Relaxed surfaces of ZnSnP2 (P-3m1)

Miller indices refer to the conventional cell with roughly a = 4.0 Å, c = 38.9 Å. A slab's termination, or an adsorbate's site, needn't be the most stable one. Unless it was free, the lattice is the bulk crystal's, which may come from another functional.

A (0001) slab (12 P, 6 Sn and 6 Zn atoms), relaxed in r2SCAN+rVV10:
24
Lattice="3.9905 0 0 -1.9953 3.4559 0 0 0 50.7834" pbc="T T F"
P 1.995 1.152 7.108
Sn 0 0 8.211
P 0 0 10.725
Zn 0 2.304 11.179
P 0 2.304 13.687
Sn 1.995 1.152 14.791
P 1.995 1.152 17.275
Zn 0 0 17.692
P 0 0 20.203
Sn 0 2.304 21.283
P 0 2.304 23.811
Zn 1.995 1.152 24.134
Zn 0 2.304 26.65
P 1.995 1.152 26.973
Sn 1.995 1.152 29.5
P 0 0 30.58
Zn 0 0 33.091
P 0 2.304 33.509
Sn 0 2.304 35.992
P 1.995 1.152 37.096
Zn 1.995 1.152 39.604
P 0 0 40.058
Sn 0 0 42.573
P 0 2.304 43.676

A (0001) slab (12 P, 6 Sn and 6 Zn atoms), relaxed in r2SCAN+rVV10:
24
Lattice="3.9905 0 0 -1.9953 3.4559 0 0 0 50.5482" pbc="T T F"
Zn 0 2.304 7.344
P 1.995 1.152 7.454
Sn 1.995 1.152 9.988
P 0 0 11.055
Zn 0 0 13.56
P 0 2.304 13.984
Sn 0 2.304 16.461
P 1.995 1.152 17.567
Zn 1.995 1.152 20.061
P 0 0 20.515
Sn 0 0 23.01
P 0 2.304 24.117
P 1.995 1.152 26.431
Sn 0 0 27.538
P 0 0 30.033
Zn 0 2.304 30.487
P 0 2.304 32.982
Sn 1.995 1.152 34.087
P 1.995 1.152 36.565
Zn 0 0 36.988
P 0 0 39.494
Sn 0 2.304 40.56
P 0 2.304 43.094
Zn 1.995 1.152 43.204
